Relaxed structures from a DFT study of B on Si's site at the Si core of the basal 30° Shockley partial in SiC (P63mc)

They can include metastable forms and reference structures, such as a clean host or a free molecule. Learned potentials proposed many of the starting structures, and made any amorphous part.

The defect in the dipole's cell (BC448Si447, charge -1), relaxed in r2SCAN:
896
Lattice="19.1785 -20.1684 -0.681 18.2296 20.1684 0.7312 0 0 12.3107" pbc="T T T"
Si 11.87 0.263 0.047
Si 20.823 -2.196 0.133
C 15.398 -0.331 0.087
C 17.262 -17.955 0.192
Si 20.83 -17.332 0.195
C 20.885 -15.442 0.249
C 20.899 -5.351 0.242
Si 19.108 -4.727 0.229
C 19.055 -2.832 0.159
C 24.437 -2.794 0.184
Si 15.494 -2.22 0.193
Si 26.215 -2.12 0.196
C 15.55 -15.434 0.286
Si 19.109 -14.809 0.26
C 19.14 -12.913 0.291
C 24.501 -12.927 0.314
Si 15.58 -12.291 0.325
Si 20.923 -12.289 0.291
C 15.592 -10.405 0.325
C 20.932 -10.397 0.302
Si 17.367 -9.773 0.302
Si 22.714 -9.761 0.323
C 17.362 -7.879 0.284
C 22.707 -7.86 0.317
Si 15.582 -7.263 0.299
Si 20.92 -7.242 0.283
C 15.563 -5.377 0.272
Si 13.783 -4.758 0.312
Si 24.477 -4.689 0.278
C 13.744 -2.864 0.276
Si 10.25 -2.321 0.337
C 13.806 -12.906 0.364
C 10.257 -10.396 0.427
C 26.288 -10.403 0.384
Si 12.035 -9.781 0.376
C 12.033 -7.896 0.357
Si 10.253 -7.29 0.418
Si 26.285 -7.207 0.392
C 10.249 -5.416 0.421
C 26.281 -5.297 0.359
Si 28.071 -9.766 0.451
C 28.067 -7.855 0.477
Si 8.479 -4.788 0.496
Si 29.892 -4.69 0.544
C 8.486 -2.908 0.535
C 31.67 -5.348 0.597
C 29.935 -2.797 0.603
Si 8.666 0.246 0.592
C 3.218 -2.845 0.666
Si 4.996 -2.223 0.65
Si 31.741 -2.173 0.691
C 5.071 -0.328 0.748
C 31.86 -0.278 0.838
Si 3.321 0.312 0.777
Si 35.412 0.324 0.838
Si 30.113 0.397 0.914
C 3.422 2.202 0.873
Si 7.049 2.786 0.938
C 8.847 2.113 0.989
C 30.091 2.295 1.029
Si 33.724 2.845 0.962
C 7.089 4.684 0.996
Si 5.301 5.338 0.964
Si 7.111 7.861 1.04
B 28.487 2.999 1.13
Si 10.698 5.296 1.122
Si 32.008 5.368 1.07
C 10.69 7.211 1.124
C 28.493 4.71 1.16
Si 26.746 5.382 1.238
C 26.717 7.279 1.231
Si 12.473 7.853 1.206
Si 28.488 7.893 1.172
C 12.464 9.753 1.216
Si 24.929 10.393 1.227
C 24.928 12.278 1.223
Si 12.471 12.927 1.248
C 25 2.257 1.315
C 12.498 4.683 1.259
C 23.184 4.754 1.322
Si 16.08 5.349 1.328
Si 21.41 5.371 1.343
C 16.053 7.246 1.284
C 21.385 7.265 1.31
Si 17.83 7.876 1.305
Si 23.158 7.894 1.284
C 17.818 9.765 1.293
C 23.149 9.775 1.266
Si 14.248 10.391 1.262
Si 19.597 10.398 1.293
C 14.252 12.292 1.282
C 19.602 12.293 1.3
Si 17.826 12.916 1.309
Si 23.159 12.906 1.27
C 17.85 14.806 1.34
C 23.173 14.79 1.301
Si 16.078 15.442 1.339
Si 21.409 15.43 1.337
Si 25.089 0.362 1.438
C 14.342 2.189 1.423
C 19.71 2.217 1.428
Si 12.526 2.784 1.354
Si 17.923 2.837 1.427
Si 23.236 2.865 1.372
C 17.867 4.726 1.359
C 16.128 17.336 1.401
Si 17.917 17.966 1.417
C 23.351 -0.293 1.526
Si 19.813 0.322 1.535
C 17.997 19.86 1.496
C 18.063 -0.321 1.575
Si 14.455 0.297 1.601
C 19.926 -17.959 1.72
Si 18.158 -17.328 1.738
C 16.396 -2.846 1.732
C 21.734 -2.82 1.695
Si 18.154 -2.209 1.686
Si 23.508 -2.174 1.688
C 12.665 -0.353 1.694
C 18.213 -15.439 1.793
Si 16.44 -14.807 1.823
Si 21.789 -14.815 1.797
C 21.818 -12.916 1.828
Si 18.249 -12.291 1.834
C 18.26 -10.401 1.839
Si 20.038 -9.767 1.838
C 14.694 -7.883 1.847
C 20.032 -7.871 1.824
Si 18.248 -7.253 1.816
C 18.227 -5.364 1.78
C 23.584 -5.331 1.819
Si 16.443 -4.74 1.792
Si 21.785 -4.714 1.775
C 27.208 -2.717 1.815
Si 12.83 -2.236 1.808
C 16.47 -12.913 1.855
Si 12.916 -12.288 1.912
Si 23.605 -12.293 1.85
C 12.926 -10.404 1.906
C 23.61 -10.396 1.869
Si 14.699 -9.776 1.867
Si 25.394 -9.758 1.913
C 25.388 -7.847 1.92
Si 12.913 -7.27 1.883
Si 23.599 -7.226 1.861
C 12.895 -5.381 1.867
Si 11.114 -4.761 1.944
Si 27.191 -4.645 1.903
Si 9.366 -9.782 1.974
C 9.362 -7.902 1.962
Si 7.59 -7.281 2.022
Si 28.965 -7.219 2.034
C 7.597 -5.403 2.045
C 11.068 -2.834 1.951
C 28.975 -5.316 2.051
Si 5.838 -4.752 2.105
Si 7.664 -2.261 2.117
Si 29.05 -2.142 2.142
Si 32.577 -4.715 2.159
C 5.875 -2.858 2.163
C 32.627 -2.819 2.226
Si 2.344 -2.209 2.216
C 7.825 -0.369 2.195
Si 34.424 -2.196 2.266
C 2.416 -0.313 2.293
Si 0.661 0.32 2.316
Si 6.023 0.286 2.277
Si 27.65 0.601 2.333
C 34.512 -0.302 2.365
Si 32.748 0.339 2.4
C 6.123 2.174 2.444
Si 4.34 2.819 2.429
C 29.271 -0.287 2.456
C 32.822 2.224 2.489
Si 31.044 2.862 2.538
C 4.393 4.713 2.487
C 27.674 2.424 2.602
Si 9.781 2.726 2.619
C 9.791 4.644 2.625
C 31.123 4.75 2.615
Si 8 5.309 2.559
C 8.008 7.221 2.584
Si 29.353 5.38 2.665
C 29.373 7.277 2.696
Si 9.792 7.85 2.653
C 9.787 9.755 2.679
Si 11.569 10.394 2.746
Si 25.899 2.92 2.8
C 25.829 4.793 2.795
Si 13.397 5.328 2.8
Si 24.064 5.393 2.842
C 13.376 7.23 2.761
C 24.045 7.281 2.82
Si 15.155 7.866 2.811
Si 20.496 7.883 2.846
Si 25.825 7.89 2.772
C 15.143 9.759 2.807
C 20.486 9.77 2.83
C 25.817 9.771 2.757
Si 16.925 10.395 2.829
Si 22.263 10.4 2.809
C 11.569 12.301 2.772
C 16.93 12.292 2.843
C 22.267 12.29 2.811
Si 15.151 12.918 2.831
Si 20.495 12.914 2.839
C 11.607 2.134 2.896
C 22.36 2.232 2.93
C 15.192 4.713 2.868
C 20.529 4.736 2.894
Si 18.749 5.36 2.89
C 18.722 7.255 2.85
C 15.175 14.81 2.862
C 20.515 14.801 2.87
Si 18.747 15.437 2.888
C 18.792 17.33 2.946
C 26.069 -0.232 2.991
Si 22.454 0.339 3.045
C 17.04 2.206 2.976
Si 15.242 2.823 2.95
Si 20.584 2.848 2.953
C 15.406 -0.335 3.132
C 20.704 -0.309 3.093
Si 17.154 0.31 3.089
C 19.054 -2.833 3.239
Si 20.82 -2.196 3.213
C 17.26 -17.955 3.266
Si 20.831 -17.333 3.27
C 20.886 -15.442 3.326
Si 19.109 -14.81 3.336
C 15.564 -5.377 3.346
C 20.898 -5.352 3.321
Si 19.107 -4.728 3.308
C 13.745 -2.868 3.333
C 24.454 -2.781 3.261
Si 15.494 -2.223 3.258
Si 26.244 -2.1 3.278
Si 11.793 0.253 3.295
C 15.549 -15.433 3.362
C 13.804 -12.905 3.441
C 19.14 -12.913 3.368
C 24.499 -12.924 3.391
Si 15.581 -12.291 3.4
Si 20.923 -12.29 3.368
C 15.592 -10.405 3.4
C 20.932 -10.398 3.38
Si 17.368 -9.773 3.379
Si 22.714 -9.762 3.401
C 12.033 -7.895 3.434
C 17.363 -7.879 3.36
C 22.706 -7.861 3.395
Si 15.583 -7.263 3.376
Si 20.919 -7.242 3.362
C 26.284 -5.297 3.434
Si 13.784 -4.76 3.384
Si 24.483 -4.682 3.355
C 10.258 -10.396 3.504
C 26.288 -10.403 3.462
Si 12.036 -9.781 3.451
Si 28.071 -9.766 3.528
Si 10.253 -7.292 3.485
Si 26.286 -7.207 3.468
C 10.248 -5.418 3.492
C 28.067 -7.854 3.554
Si 8.476 -4.794 3.584
Si 29.892 -4.693 3.625
C 8.474 -2.919 3.646
Si 10.229 -2.319 3.598
C 31.671 -5.348 3.674
C 3.218 -2.845 3.737
C 29.934 -2.799 3.693
Si 4.997 -2.223 3.719
Si 31.744 -2.18 3.775
C 5.08 -0.328 3.792
Si 3.325 0.311 3.834
Si 8.593 0.26 3.841
C 31.857 -0.291 3.935
Si 35.414 0.324 3.914
C 3.424 2.202 3.947
Si 30.095 0.361 4.002
Si 7.034 2.802 4.023
Si 33.721 2.847 4.031
Si 5.298 5.343 4.042
C 8.811 2.137 4.085
C 30.202 2.242 4.109
C 7.081 4.694 4.075
Si 32.009 5.37 4.142
Si 7.11 7.861 4.118
C 10.218 -0.508 4.159
Si 28.468 2.926 4.178
C 28.487 4.802 4.243
Si 10.7 5.296 4.197
C 10.691 7.211 4.2
Si 28.489 7.893 4.244
C 12.504 4.687 4.33
Si 26.717 5.408 4.313
C 26.71 7.292 4.31
Si 12.473 7.853 4.283
C 12.465 9.753 4.294
C 23.15 9.775 4.343
Si 14.248 10.391 4.34
Si 24.929 10.394 4.303
C 24.929 12.279 4.299
Si 12.471 12.927 4.326
Si 23.159 12.906 4.345
C 25.014 2.266 4.379
Si 12.539 2.795 4.426
Si 23.241 2.866 4.441
C 17.866 4.725 4.437
C 23.185 4.755 4.398
Si 16.079 5.348 4.406
Si 21.411 5.372 4.419
C 16.052 7.245 4.362
C 21.385 7.265 4.387
Si 17.829 7.875 4.382
Si 23.158 7.894 4.36
C 17.817 9.765 4.37
Si 19.597 10.398 4.37
C 14.252 12.292 4.36
C 19.602 12.292 4.378
Si 17.826 12.916 4.387
C 17.851 14.805 4.418
C 23.173 14.791 4.373
Si 16.078 15.441 4.416
Si 21.409 15.43 4.412
Si 25.124 0.378 4.493
C 14.359 2.19 4.495
C 19.707 2.216 4.508
Si 17.92 2.835 4.506
C 16.129 17.335 4.477
Si 17.917 17.965 4.495
C 23.369 -0.285 4.587
Si 19.803 0.321 4.614
C 17.998 19.86 4.574
C 18.045 -0.32 4.656
Si 14.539 0.296 4.663
C 19.928 -17.96 4.796
Si 18.158 -17.33 4.814
C 16.386 -2.843 4.811
C 21.738 -2.817 4.769
Si 18.147 -2.208 4.764
Si 23.512 -2.167 4.76
C 12.849 -0.368 4.751
C 18.213 -15.439 4.871
Si 16.44 -14.807 4.9
Si 21.786 -14.811 4.875
C 16.469 -12.912 4.932
C 21.817 -12.914 4.906
Si 18.248 -12.291 4.912
Si 23.605 -12.293 4.929
C 18.259 -10.401 4.917
C 23.61 -10.396 4.947
Si 14.706 -9.78 4.944
Si 20.037 -9.768 4.916
C 14.706 -7.895 4.924
C 20.03 -7.871 4.902
Si 18.247 -7.253 4.894
Si 23.599 -7.227 4.936
C 12.928 -5.42 4.944
C 18.224 -5.363 4.858
C 23.585 -5.332 4.893
Si 16.438 -4.738 4.871
Si 21.787 -4.713 4.851
C 27.2 -2.729 4.897
Si 12.875 -2.263 4.881
Si 12.922 -12.279 4.99
C 12.929 -10.398 4.984
Si 25.394 -9.758 4.991
C 9.365 -7.894 5.04
C 25.389 -7.846 4.997
Si 12.93 -7.29 4.961
Si 11.154 -4.841 5.018
Si 27.189 -4.652 4.981
C 11.168 -3.01 5.02
Si 9.367 -9.778 5.051
Si 7.589 -7.282 5.101
Si 28.965 -7.222 5.112
C 7.589 -5.408 5.125
C 28.973 -5.32 5.129
Si 5.828 -4.758 5.183
Si 32.58 -4.72 5.236
C 5.842 -2.871 5.243
Si 7.601 -2.254 5.199
Si 29.023 -2.141 5.223
C 32.635 -2.827 5.303
Si 2.351 -2.209 5.293
Si 34.429 -2.198 5.343
C 7.613 -0.359 5.295
C 2.434 -0.313 5.369
C 34.524 -0.305 5.441
Si 0.669 0.318 5.393
Si 5.926 0.302 5.368
C 29.162 -0.261 5.518
Si 32.768 0.334 5.47
C 6.099 2.188 5.524
Si 4.33 2.831 5.509
C 32.844 2.222 5.573
Si 31.086 2.862 5.635
C 4.386 4.72 5.565
Si 8.002 5.31 5.636
Si 9.8 2.739 5.687
C 9.797 4.652 5.702
C 31.125 4.751 5.692
C 8.008 7.221 5.662
Si 9.793 7.849 5.731
C 27.596 2.375 5.762
Si 29.368 5.414 5.758
C 13.374 7.228 5.839
C 29.377 7.294 5.777
C 9.787 9.755 5.757
C 25.817 9.777 5.835
Si 11.569 10.394 5.823
C 11.569 12.301 5.85
C 10.245 -0.517 5.9
Si 25.845 2.928 5.893
C 15.191 4.712 5.949
C 25.824 4.798 5.877
Si 13.395 5.325 5.881
Si 24.056 5.398 5.921
C 18.722 7.255 5.928
C 24.043 7.284 5.898
Si 15.155 7.865 5.889
Si 20.497 7.883 5.923
Si 25.821 7.899 5.852
C 15.143 9.758 5.885
C 20.486 9.77 5.908
Si 16.925 10.394 5.907
Si 22.264 10.401 5.887
C 16.931 12.291 5.92
C 22.268 12.291 5.889
Si 15.152 12.917 5.909
Si 20.495 12.915 5.917
C 15.177 14.808 5.94
C 20.517 14.802 5.948
C 25.951 -0.283 6.046
C 11.638 2.153 5.956
C 22.369 2.232 6.005
Si 15.239 2.822 6.031
Si 20.588 2.847 6.029
C 20.531 4.736 5.971
Si 18.751 5.36 5.967
Si 18.748 15.437 5.966
C 18.795 17.332 6.023
Si 22.465 0.338 6.113
Si 27.592 0.561 6.14
C 17.038 2.206 6.058
C 15.398 -0.331 6.243
C 20.712 -0.309 6.166
Si 11.87 0.263 6.202
Si 17.149 0.311 6.187
C 17.265 -17.956 6.347
C 19.055 -2.833 6.314
C 24.434 -2.798 6.34
Si 15.494 -2.22 6.349
Si 20.823 -2.197 6.288
Si 20.829 -17.333 6.35
C 15.55 -15.434 6.441
C 20.885 -15.442 6.404
Si 19.108 -14.81 6.415
C 19.14 -12.913 6.446
Si 20.923 -12.29 6.447
C 17.363 -7.879 6.44
Si 20.919 -7.242 6.439
C 15.564 -5.376 6.427
C 20.899 -5.352 6.397
Si 19.108 -4.728 6.384
Si 24.475 -4.692 6.433
C 13.744 -2.864 6.431
Si 26.212 -2.131 6.351
C 13.805 -12.905 6.52
C 24.501 -12.927 6.469
Si 15.582 -12.291 6.48
C 15.592 -10.404 6.48
C 20.932 -10.398 6.458
C 26.288 -10.403 6.539
Si 12.036 -9.779 6.531
Si 17.368 -9.773 6.457
Si 22.714 -9.761 6.478
C 12.033 -7.894 6.512
C 22.707 -7.86 6.472
Si 15.583 -7.262 6.454
Si 26.285 -7.208 6.547
C 26.281 -5.298 6.513
Si 13.783 -4.758 6.467
Si 10.25 -2.321 6.492
C 10.258 -10.393 6.582
Si 28.071 -9.766 6.606
C 28.067 -7.855 6.632
Si 10.253 -7.29 6.573
C 10.249 -5.416 6.577
Si 8.479 -4.788 6.651
Si 29.894 -4.695 6.699
C 8.486 -2.908 6.691
Si 8.666 0.246 6.747
C 31.672 -5.35 6.752
C 3.217 -2.845 6.821
C 29.939 -2.8 6.759
Si 4.996 -2.223 6.806
Si 31.751 -2.188 6.846
C 5.071 -0.328 6.903
Si 3.321 0.312 6.932
C 31.879 -0.296 6.993
Si 35.415 0.323 6.993
C 3.421 2.202 7.028
Si 30.139 0.347 7.066
C 8.847 2.113 7.144
Si 7.048 2.786 7.093
Si 33.731 2.845 7.117
Si 5.301 5.338 7.119
C 30.201 2.242 7.182
C 7.089 4.684 7.151
Si 32.011 5.371 7.225
Si 7.111 7.861 7.196
Si 28.478 2.968 7.298
C 28.491 4.825 7.319
Si 10.698 5.296 7.278
C 10.69 7.211 7.279
Si 28.489 7.899 7.328
C 12.498 4.683 7.414
Si 26.712 5.416 7.396
C 16.053 7.245 7.439
C 26.709 7.296 7.387
Si 12.473 7.853 7.361
Si 23.157 7.894 7.44
C 12.464 9.753 7.371
C 17.818 9.765 7.448
C 23.15 9.776 7.421
Si 14.248 10.39 7.417
Si 19.598 10.398 7.448
Si 24.928 10.395 7.383
C 14.252 12.291 7.438
C 24.928 12.279 7.378
Si 12.471 12.925 7.404
Si 23.159 12.906 7.425
C 25.006 2.254 7.472
Si 12.526 2.784 7.509
Si 23.233 2.865 7.528
C 17.868 4.726 7.514
C 23.185 4.754 7.478
Si 16.08 5.349 7.483
Si 21.41 5.371 7.498
C 21.385 7.264 7.465
Si 17.83 7.875 7.46
C 19.602 12.292 7.455
Si 17.827 12.915 7.464
C 17.851 14.805 7.495
C 23.173 14.79 7.456
Si 16.078 15.44 7.494
Si 21.408 15.43 7.492
Si 25.08 0.355 7.592
C 14.342 2.189 7.578
C 19.713 2.217 7.584
Si 17.924 2.837 7.583
C 16.129 17.335 7.556
Si 17.918 17.965 7.573
C 18.063 -0.321 7.731
C 23.346 -0.295 7.681
Si 19.813 0.322 7.691
C 17.999 19.86 7.651
C 21.733 -2.821 7.85
Si 18.154 -2.209 7.841
Si 23.505 -2.177 7.844
C 12.665 -0.353 7.85
Si 14.455 0.297 7.756
C 19.926 -17.959 7.876
Si 18.158 -17.329 7.896
C 18.212 -15.439 7.949
C 18.227 -5.364 7.935
Si 16.443 -4.74 7.948
Si 21.785 -4.715 7.93
C 16.396 -2.846 7.887
Si 16.44 -14.807 7.98
Si 21.789 -14.815 7.952
C 16.47 -12.913 8.01
C 21.818 -12.916 7.983
Si 18.249 -12.291 7.99
Si 23.605 -12.293 8.006
C 18.26 -10.402 7.995
C 23.61 -10.396 8.024
Si 14.701 -9.774 8.022
Si 20.038 -9.767 7.993
C 14.695 -7.882 8.002
C 20.032 -7.871 7.979
Si 12.913 -7.27 8.039
Si 18.248 -7.253 7.972
Si 23.598 -7.228 8.016
C 12.895 -5.381 8.023
C 23.583 -5.333 7.974
C 27.207 -2.72 7.971
Si 12.83 -2.236 7.963
Si 12.922 -12.28 8.07
C 12.928 -10.399 8.062
Si 9.366 -9.781 8.131
Si 25.394 -9.758 8.069
C 9.363 -7.902 8.118
C 25.388 -7.847 8.075
Si 11.114 -4.761 8.099
Si 27.191 -4.65 8.059
C 11.068 -2.834 8.106
Si 7.59 -7.281 8.178
Si 28.965 -7.221 8.189
C 7.597 -5.403 8.201
C 28.975 -5.317 8.206
Si 5.838 -4.752 8.26
Si 32.579 -4.719 8.316
C 5.875 -2.857 8.319
Si 7.664 -2.261 8.272
Si 29.052 -2.154 8.3
C 32.63 -2.824 8.384
Si 2.344 -2.209 8.371
Si 34.427 -2.198 8.423
C 7.825 -0.369 8.35
C 2.416 -0.314 8.449
Si 6.023 0.286 8.432
C 34.517 -0.305 8.522
Si 0.661 0.319 8.472
Si 27.638 0.557 8.506
C 29.274 -0.292 8.61
Si 32.756 0.333 8.56
C 6.123 2.174 8.6
Si 4.34 2.819 8.584
C 4.393 4.713 8.642
C 32.841 2.221 8.652
Si 31.083 2.86 8.728
Si 8 5.309 8.714
C 8.008 7.221 8.74
Si 9.781 2.726 8.775
C 9.791 4.644 8.781
C 31.124 4.75 8.77
Si 9.792 7.85 8.808
C 9.787 9.755 8.835
C 27.626 2.37 8.881
Si 29.366 5.411 8.855
C 13.376 7.23 8.916
C 29.377 7.293 8.859
Si 25.821 7.899 8.933
C 25.816 9.775 8.914
Si 11.569 10.394 8.901
C 11.569 12.301 8.928
Si 25.861 2.917 8.987
C 15.193 4.713 9.023
C 20.531 4.736 9.05
C 25.83 4.791 8.954
Si 13.397 5.328 8.955
Si 18.75 5.36 9.046
Si 24.06 5.395 9.002
C 18.722 7.255 9.006
C 24.044 7.282 8.976
Si 15.155 7.866 8.966
Si 20.497 7.883 9.002
C 15.144 9.759 8.962
C 20.486 9.77 8.985
Si 16.926 10.394 8.985
Si 22.264 10.4 8.965
C 16.931 12.291 8.998
C 22.267 12.29 8.967
Si 15.151 12.917 8.986
Si 20.495 12.914 8.995
C 15.176 14.808 9.018
C 20.515 14.801 9.026
Si 18.747 15.436 9.044
C 26.056 -0.247 9.144
C 11.608 2.134 9.052
C 17.041 2.206 9.131
C 22.368 2.232 9.09
Si 15.243 2.823 9.106
Si 20.587 2.848 9.11
C 18.792 17.33 9.102
C 20.704 -0.309 9.249
Si 17.154 0.31 9.245
Si 22.455 0.338 9.203
C 15.406 -0.335 9.287
C 17.261 -17.955 9.426
Si 20.831 -17.333 9.426
C 19.053 -2.833 9.395
C 24.45 -2.786 9.416
Si 15.495 -2.223 9.414
Si 20.82 -2.196 9.369
Si 26.239 -2.112 9.436
C 15.549 -15.433 9.518
C 20.886 -15.442 9.481
Si 19.109 -14.81 9.492
C 19.14 -12.913 9.523
C 24.499 -12.924 9.547
Si 20.923 -12.29 9.524
C 20.932 -10.398 9.535
Si 17.368 -9.773 9.534
C 17.363 -7.879 9.516
Si 15.583 -7.263 9.532
Si 20.919 -7.243 9.517
C 15.564 -5.377 9.502
C 20.898 -5.352 9.477
Si 13.784 -4.76 9.54
Si 19.107 -4.728 9.463
Si 24.481 -4.686 9.51
C 13.745 -2.868 9.488
Si 11.793 0.253 9.451
C 13.805 -12.905 9.597
Si 15.581 -12.291 9.557
C 15.592 -10.405 9.555
C 26.288 -10.403 9.617
Si 12.036 -9.781 9.608
Si 22.713 -9.762 9.556
C 12.033 -7.895 9.589
C 22.706 -7.861 9.551
Si 10.253 -7.291 9.641
Si 26.286 -7.208 9.624
C 10.248 -5.418 9.647
C 26.283 -5.298 9.59
C 10.257 -10.396 9.662
Si 28.071 -9.766 9.684
C 28.067 -7.855 9.709
Si 8.476 -4.794 9.74
C 31.671 -5.349 9.831
Si 29.892 -4.694 9.782
C 8.474 -2.919 9.801
Si 10.229 -2.319 9.753
C 3.218 -2.845 9.893
C 29.934 -2.801 9.85
Si 4.997 -2.223 9.875
Si 31.743 -2.181 9.931
C 5.08 -0.328 9.947
Si 3.325 0.311 9.99
Si 8.593 0.26 9.996
C 31.856 -0.29 10.089
Si 35.415 0.324 10.073
C 3.425 2.202 10.103
Si 30.095 0.361 10.166
C 8.811 2.137 10.24
Si 7.034 2.802 10.178
Si 33.724 2.847 10.2
C 7.081 4.694 10.23
Si 5.298 5.343 10.198
C 10.218 -0.508 10.315
C 30.202 2.244 10.268
Si 32.01 5.37 10.307
Si 7.11 7.861 10.273
Si 28.469 2.925 10.437
C 28.487 4.803 10.401
Si 10.7 5.296 10.352
C 10.691 7.211 10.356
Si 12.473 7.853 10.439
Si 28.489 7.893 10.411
C 12.465 9.753 10.449
C 12.504 4.687 10.485
Si 26.717 5.409 10.479
C 16.052 7.245 10.517
C 21.385 7.265 10.543
C 26.709 7.292 10.464
Si 17.829 7.875 10.538
Si 23.158 7.894 10.518
C 17.817 9.765 10.526
C 23.15 9.776 10.499
Si 14.248 10.391 10.495
Si 19.597 10.398 10.526
Si 24.929 10.394 10.461
C 14.252 12.291 10.515
C 19.602 12.292 10.533
C 24.929 12.279 10.456
Si 12.471 12.926 10.482
Si 17.826 12.916 10.542
Si 23.159 12.906 10.501
C 23.173 14.791 10.529
C 25.022 2.266 10.559
Si 12.539 2.795 10.581
Si 23.245 2.866 10.61
C 17.866 4.725 10.592
C 23.186 4.755 10.556
Si 16.079 5.347 10.561
Si 21.411 5.371 10.576
C 17.851 14.805 10.573
Si 16.078 15.44 10.573
Si 21.409 15.43 10.568
C 16.129 17.335 10.634
C 23.369 -0.285 10.742
Si 25.126 0.376 10.658
C 14.359 2.19 10.65
C 19.708 2.216 10.663
Si 17.92 2.835 10.661
Si 17.917 17.965 10.651
C 17.998 19.86 10.731
C 18.045 -0.32 10.811
Si 14.539 0.296 10.818
Si 19.803 0.321 10.771
C 21.738 -2.817 10.925
Si 18.147 -2.208 10.92
Si 23.512 -2.167 10.917
C 12.849 -0.368 10.906
C 19.929 -17.96 10.953
Si 18.159 -17.329 10.973
C 18.213 -15.439 11.026
Si 21.786 -14.811 11.031
Si 18.247 -7.253 11.049
C 18.224 -5.363 11.014
C 23.585 -5.332 11.049
Si 16.438 -4.738 11.026
Si 21.787 -4.713 11.007
C 16.386 -2.843 10.966
Si 12.875 -2.263 11.037
Si 16.44 -14.807 11.058
C 16.47 -12.912 11.088
C 21.817 -12.914 11.061
Si 12.917 -12.287 11.148
Si 18.249 -12.291 11.067
Si 23.605 -12.293 11.084
C 12.927 -10.402 11.14
C 18.259 -10.401 11.073
C 23.61 -10.396 11.102
Si 14.704 -9.782 11.1
Si 20.037 -9.768 11.071
Si 25.394 -9.758 11.147
C 14.705 -7.896 11.08
C 20.03 -7.871 11.057
Si 12.93 -7.29 11.117
Si 23.599 -7.227 11.092
C 12.928 -5.421 11.1
Si 27.189 -4.651 11.138
C 27.197 -2.729 11.051
Si 9.367 -9.778 11.209
C 9.365 -7.894 11.196
C 25.389 -7.846 11.153
Si 11.154 -4.841 11.173
C 11.168 -3.01 11.175
Si 7.588 -7.282 11.257
Si 28.964 -7.221 11.267
C 7.589 -5.407 11.281
C 28.972 -5.32 11.285
Si 5.828 -4.758 11.339
Si 32.579 -4.717 11.394
C 5.842 -2.871 11.398
Si 7.601 -2.254 11.354
Si 2.351 -2.209 11.449
Si 29.019 -2.132 11.38
C 32.631 -2.822 11.462
Si 34.426 -2.196 11.5
C 7.613 -0.359 11.451
C 2.434 -0.313 11.525
Si 0.669 0.318 11.549
Si 5.927 0.302 11.524
C 34.519 -0.303 11.597
Si 32.761 0.34 11.631
C 29.155 -0.255 11.669
C 6.099 2.187 11.68
C 32.83 2.226 11.735
Si 4.33 2.831 11.665
C 4.387 4.72 11.72
Si 9.8 2.739 11.842
Si 31.056 2.864 11.824
C 31.125 4.753 11.846
Si 8.002 5.31 11.791
C 8.008 7.221 11.818
C 9.797 4.652 11.857
Si 29.355 5.383 11.946
C 29.374 7.279 11.939
Si 9.793 7.849 11.886
C 9.787 9.755 11.912
C 27.654 2.429 12.045
C 25.823 4.8 12.033
Si 13.395 5.325 12.036
C 13.374 7.228 11.995
Si 15.154 7.865 12.044
Si 25.825 7.892 12.013
C 15.143 9.758 12.04
C 25.817 9.773 11.992
Si 11.569 10.394 11.979
Si 22.264 10.401 12.043
C 11.569 12.301 12.006
C 22.268 12.291 12.044
C 10.245 -0.517 12.055
C 11.639 2.153 12.111
Si 25.887 2.931 12.078
C 15.191 4.712 12.104
C 20.531 4.736 12.126
Si 18.75 5.36 12.123
Si 24.061 5.397 12.081
C 18.722 7.255 12.083
C 24.043 7.284 12.055
Si 20.497 7.883 12.079
C 20.486 9.77 12.063
Si 16.925 10.394 12.062
C 16.93 12.291 12.076
Si 15.151 12.917 12.064
Si 20.495 12.915 12.072
C 15.176 14.809 12.096
C 20.517 14.802 12.103
Si 18.748 15.437 12.121
C 25.959 -0.274 12.201
C 17.038 2.206 12.213
C 22.365 2.232 12.163
Si 15.239 2.822 12.186
Si 20.587 2.847 12.185
C 18.795 17.332 12.179
C 20.713 -0.309 12.322
Si 17.149 0.311 12.342
Si 22.467 0.339 12.27
Si 27.599 0.599 12.311
